Relaxed structures: W(110) on SrO(001) (rock salt structure)

The metal film is strained to fit the substrate, and the learned potential PET-MAD placed it. DFT then relaxed the substrate's upper half and the film's two nearest planes, with the rest of the film rigid.

The substrate's slab alone (28 O and 28 Sr atoms), relaxed in r2SCAN+rVV10:
56
Lattice="3.6347 7.2695 0 -10.9042 3.6347 0 0 0 28.5673" pbc="T T F"
Sr 0 -0.001 5.5
Sr -7.27 3.634 5.5
Sr -3.635 3.634 5.5
Sr 0 3.634 5.5
Sr -7.27 7.269 5.5
Sr -3.635 7.269 5.5
Sr 0 7.269 5.5
O -5.452 1.817 5.555
O -1.817 1.817 5.555
O -9.087 5.451 5.555
O -5.452 5.451 5.555
O -1.817 5.451 5.555
O 1.817 5.451 5.555
O -5.452 9.086 5.555
O 0 0 8.036
Sr -5.452 1.817 8.036
Sr -1.817 1.817 8.036
O -7.27 3.635 8.036
O -3.635 3.635 8.036
O 0 3.635 8.036
Sr -9.087 5.452 8.036
Sr -5.452 5.452 8.036
Sr -1.817 5.452 8.036
Sr 1.817 5.452 8.036
O -7.269 7.27 8.036
O -3.635 7.27 8.036
O 0 7.27 8.036
Sr -5.452 9.087 8.036
Sr 0 0 10.616
O -5.452 1.817 10.644
O -1.817 1.817 10.644
Sr -7.27 3.635 10.616
Sr -3.635 3.635 10.616
Sr 0 3.634 10.616
O -9.087 5.452 10.644
O -5.452 5.452 10.644
O -1.817 5.452 10.644
O 1.817 5.452 10.644
Sr -7.27 7.269 10.616
Sr -3.635 7.269 10.616
Sr 0 7.269 10.616
O -5.452 9.086 10.644
O 0 0 13.1
O -7.269 3.634 13.1
O -3.635 3.634 13.1
O 0 3.634 13.1
O -7.269 7.269 13.1
O -3.635 7.269 13.1
O 0 7.269 13.1
Sr -5.452 1.817 13.16
Sr -1.817 1.817 13.16
Sr -9.087 5.452 13.16
Sr -5.452 5.452 13.16
Sr -1.817 5.452 13.16
Sr 1.817 5.452 13.16
Sr -5.452 9.087 13.16

The strained film alone (52 W atoms), relaxed in r2SCAN+rVV10:
52
Lattice="3.6347 7.2695 0 -10.9042 3.6347 0 0 0 28.5673" pbc="T T F"
W -0.111 1.06 15.418
W -4.585 1.899 15.418
W -2.069 3.017 15.418
W -6.542 3.856 15.418
W 0.448 4.136 15.418
W -4.026 4.974 15.418
W -8.499 5.813 15.418
W -1.509 6.093 15.418
W -5.983 6.931 15.418
W 1.007 7.211 15.418
W -3.467 8.05 15.418
W -7.94 8.889 15.418
W -5.424 10.007 15.418
W -2.349 1.479 17.566
W -6.822 2.318 17.566
W 0.167 2.597 17.566
W -4.306 3.436 17.566
W -8.78 4.275 17.566
W -1.79 4.555 17.566
W -6.263 5.393 17.566
W 0.727 5.673 17.566
W -3.747 6.512 17.566
W 3.243 6.791 17.566
W -8.22 7.351 17.566
W -1.231 7.63 17.566
W -5.704 8.469 17.566
W -0.112 1.06 19.805
W -4.586 1.899 19.805
W -2.069 3.017 19.805
W -6.543 3.856 19.805
W 0.447 4.135 19.805
W -4.026 4.974 19.805
W -8.5 5.813 19.805
W -1.51 6.092 19.805
W -5.984 6.931 19.805
W 1.006 7.211 19.805
W -3.467 8.05 19.805
W -7.941 8.888 19.805
W -5.424 10.007 19.805
W -2.349 1.479 22.041
W -6.822 2.318 22.041
W 0.168 2.598 22.041
W -4.306 3.436 22.041
W -8.779 4.275 22.041
W -1.79 4.555 22.041
W -6.263 5.393 22.041
W 0.727 5.673 22.041
W -3.747 6.512 22.041
W 3.243 6.791 22.041
W -8.22 7.351 22.041
W -1.23 7.63 22.041
W -5.704 8.469 22.041
